Relaxed surfaces of BaY4Au4 (Immm)

Miller indices refer to the conventional cell with roughly a = 3.8 Å, b = 29.0 Å, c = 4.6 Å. A slab's termination, or an adsorbate's site, needn't be the most stable one. Unless it was free, the lattice is the bulk crystal's, which may come from another functional.

A (010) slab (4 Au, 1 Ba and 4 Y atoms), relaxed in r2SCAN with the first 3 atoms held:
9
Lattice="3.8082 0 0 0 4.6347 0 0 0 27.0195" pbc="T T F"
Y 1.904 0 13.235
Au 0 2.317 13.766
Au 0 0 15.711
Y 0 0 7.902
Au 1.904 2.317 8.355
Au 1.904 0 10.247
Y 0 2.317 10.781
Y 1.904 2.317 16.139
Ba 0 0 18.974
